Relaxed surfaces of Zr8N7 (C2/m)

Miller indices refer to the conventional cell with roughly a = 11.2 Å, b = 6.4 Å, c = 5.6 Å, beta = 109.7°. A slab's termination, or an adsorbate's site, needn't be the most stable one. Unless it was free, the lattice is the bulk crystal's, which may come from another functional.

A (20-1) slab with N4Zr4 beyond the crystal's formula (18 N and 20 Zr atoms), relaxed in PBEsol:
38
Lattice="6.4478 0 0 -3.2239 6.427 0 0 0 24.2591" pbc="T T F"
N 1.615 1.604 7.489
N 4.833 1.604 7.489
N -1.608 4.827 7.496
N 1.608 4.827 7.496
Zr 3.224 0.008 7.584
Zr 0 0.001 7.686
Zr 0 3.237 7.669
Zr 3.224 3.191 7.672
Zr 1.582 1.631 9.85
Zr 4.866 1.631 9.85
N 0 3.201 9.827
N 3.224 3.226 9.848
Zr -1.646 4.803 9.861
Zr 1.646 4.803 9.861
N 3.224 6.425 9.857
Zr 0 3.233 12.024
Zr 0 0.005 12.116
N 1.612 1.611 12.13
N 4.836 1.611 12.13
Zr 3.224 3.216 12.143
N -1.611 4.824 12.13
N 1.611 4.824 12.13
Zr 0 6.415 12.235
N 3.224 0.021 14.432
Zr 1.642 1.591 14.409
Zr 4.805 1.591 14.409
N 3.224 3.224 14.402
Zr -1.646 4.846 14.398
Zr 1.646 4.846 14.398
N 3.224 6.423 14.411
Zr 0 0.031 16.587
Zr 3.224 3.221 16.574
Zr 0 6.412 16.59
Zr 0 3.214 16.675
N 1.609 1.618 16.77
N 4.839 1.618 16.77
N -1.608 4.821 16.763
N 1.608 4.821 16.763

A (20-1) slab with N3Zr4 beyond the crystal's formula (17 N and 20 Zr atoms), relaxed in PBEsol:
37
Lattice="6.4478 0 0 -3.2239 6.427 0 0 0 24.1388" pbc="T T F"
N 3.224 0.007 7.483
N 0 3.218 7.45
N 3.224 6.412 7.454
Zr 1.541 1.556 7.617
Zr 4.907 1.556 7.617
Zr -1.549 4.872 7.612
Zr 1.549 4.872 7.612
Zr 3.224 0.007 9.748
N 1.61 1.603 9.778
N 4.837 1.603 9.778
Zr 0 3.214 9.809
N -1.614 4.821 9.777
N 1.614 4.821 9.777
Zr -3.224 6.426 9.809
Zr 3.224 3.209 9.86
N 0 0 12.069
Zr 1.574 1.637 12.065
Zr 4.873 1.637 12.065
N 0 3.2 12.074
N 3.224 3.227 12.064
Zr -1.649 4.79 12.074
Zr 1.649 4.79 12.074
Zr 0 0.001 14.33
Zr 0 3.218 14.279
Zr 3.224 3.213 14.33
N 1.61 1.606 14.362
N 4.837 1.606 14.362
N -1.614 4.824 14.361
N 1.614 4.824 14.361
Zr 0 6.42 14.391
Zr 1.675 1.555 16.527
Zr 4.773 1.555 16.527
Zr -1.683 4.871 16.522
Zr 1.683 4.871 16.522
N 0 0.015 16.685
N 3.224 3.209 16.689
N 0 6.42 16.656

A (20-1) slab with N6Zr8 beyond the crystal's formula (34 N and 40 Zr atoms), relaxed in PBEsol:
74
Lattice="7.1902 0 0 -1.4083 11.5266 0 0 0 24.2591" pbc="T T F"
N 2.163 0.723 7.476
N 6.49 2.157 7.505
N 3.621 3.603 7.48
N 0.732 5.051 7.474
N 2.2 7.928 7.496
N -0.719 9.36 7.475
N 3.623 10.815 7.486
Zr 1.479 2.868 7.592
Zr 4.302 8.785 7.561
Zr 0.022 0.022 7.69
Zr 4.286 1.442 7.672
Zr 5.835 4.204 7.655
Zr 2.8 5.709 7.672
Zr 0.105 7.261 7.652
Zr 1.455 10.096 7.67
N 4.33 1.434 9.85
Zr 3.651 3.635 9.842
N 5.757 4.323 9.83
Zr 0.721 5.089 9.85
N 0.029 7.207 9.844
Zr -0.67 9.379 9.849
N 1.446 10.096 9.833
N 7.189 0.003 9.87
Zr 2.161 0.688 9.86
Zr 6.445 2.142 9.87
N 2.893 5.769 9.857
Zr 5.068 6.447 9.889
Zr 2.148 7.897 9.856
Zr 3.633 10.831 9.865
Zr 5.785 4.308 12.029
Zr 1.479 10.072 12.029
N 2.163 0.719 12.13
Zr 4.312 1.44 12.14
N 6.48 2.151 12.129
N 3.609 3.598 12.127
N 0.735 5.04 12.128
Zr 2.894 5.759 12.116
N 5.054 6.482 12.13
Zr 0.023 7.205 12.143
N 2.182 7.924 12.131
N -0.692 9.366 12.132
N 3.627 10.813 12.13
Zr -1.395 11.524 12.12
Zr 1.438 2.892 12.23
Zr 4.323 8.656 12.23
N 7.185 0.004 14.409
Zr 2.164 0.75 14.399
N 4.327 1.434 14.389
Zr 6.474 2.133 14.394
N 1.471 2.868 14.426
Zr 3.587 3.585 14.41
Zr 0.769 5.067 14.404
N 2.887 5.757 14.415
Zr 5.039 6.517 14.37
N 0.024 7.195 14.402
Zr 2.196 7.875 14.409
N 4.35 8.64 14.429
Zr -0.734 9.329 14.417
Zr 3.663 10.822 14.389
Zr 4.303 1.415 16.569
Zr 1.462 2.868 16.589
Zr 2.812 5.703 16.607
Zr 0.117 7.255 16.587
Zr 4.272 8.76 16.604
Zr -1.369 11.521 16.587
Zr 5.805 4.179 16.699
Zr 1.438 10.096 16.667
N 2.162 0.714 16.783
N 6.485 2.149 16.773
N 3.636 3.603 16.784
N 0.717 5.035 16.763
N 2.185 7.913 16.785
N -0.704 9.361 16.779
N 3.617 10.807 16.754

A (20-1) slab with N4Zr8 beyond the crystal's formula (32 N and 40 Zr atoms), relaxed in PBEsol:
72
Lattice="6.4478 0 0 0 12.854 0 0 0 24.1388" pbc="T T F"
N 0.01 3.223 7.446
N 0.005 6.444 7.436
N 3.235 6.421 7.413
N 3.226 9.641 7.409
N 3.226 0.008 7.469
Zr 1.698 7.973 7.498
N 0.006 12.844 7.453
Zr 1.548 1.562 7.612
Zr 4.913 1.563 7.614
Zr 1.558 4.895 7.61
Zr 4.91 4.887 7.595
Zr 4.765 7.987 7.614
Zr 1.679 11.285 7.605
Zr 4.771 11.3 7.595
Zr 3.227 0.013 9.738
Zr 6.439 6.421 9.733
N 1.609 1.608 9.771
N 4.844 1.605 9.77
Zr 0.008 3.228 9.802
N 1.614 4.825 9.788
N 4.843 4.832 9.768
Zr 3.249 6.403 9.805
N 4.839 8.035 9.786
Zr 6.431 9.641 9.846
Zr 3.256 9.662 9.788
N 4.842 11.244 9.774
N 1.615 11.251 9.754
Zr 0.007 12.842 9.812
Zr 3.221 3.226 9.851
Zr 1.577 11.2 11.97
Zr 1.578 1.63 12.067
Zr 4.88 1.635 12.054
N 0 3.204 12.073
N 3.223 3.223 12.066
Zr 1.646 4.797 12.072
Zr 4.792 4.792 12.085
N 3.218 6.433 12.066
Zr 4.801 8.069 12.05
N 3.231 9.631 12.075
N 6.441 9.65 12.064
Zr 4.87 11.212 12.089
N 0.006 12.848 12.073
Zr 1.647 8.081 12.169
Zr 6.423 0.024 14.334
Zr 0.003 3.201 14.288
Zr 3.215 3.199 14.337
Zr 3.217 6.439 14.327
Zr 3.241 9.64 14.292
Zr 3.233 0.006 14.405
N 1.61 1.602 14.35
N 4.828 1.595 14.37
N 1.615 4.819 14.368
N 4.827 4.822 14.369
Zr 6.445 6.414 14.401
N 1.609 8.03 14.385
N 4.829 8.037 14.365
Zr 6.416 9.619 14.351
N 4.833 11.246 14.353
Zr 1.666 1.532 16.529
Zr 4.761 1.54 16.544
Zr 1.676 4.865 16.527
Zr 4.758 4.864 16.525
Zr 1.545 7.996 16.534
Zr 4.901 7.981 16.544
Zr 4.907 11.294 16.525
Zr 1.526 11.308 16.641
N 6.437 0.006 16.726
N 3.214 3.204 16.693
N 3.218 6.437 16.686
N 6.446 6.419 16.67
N 6.446 9.64 16.73
N 3.219 12.837 16.703
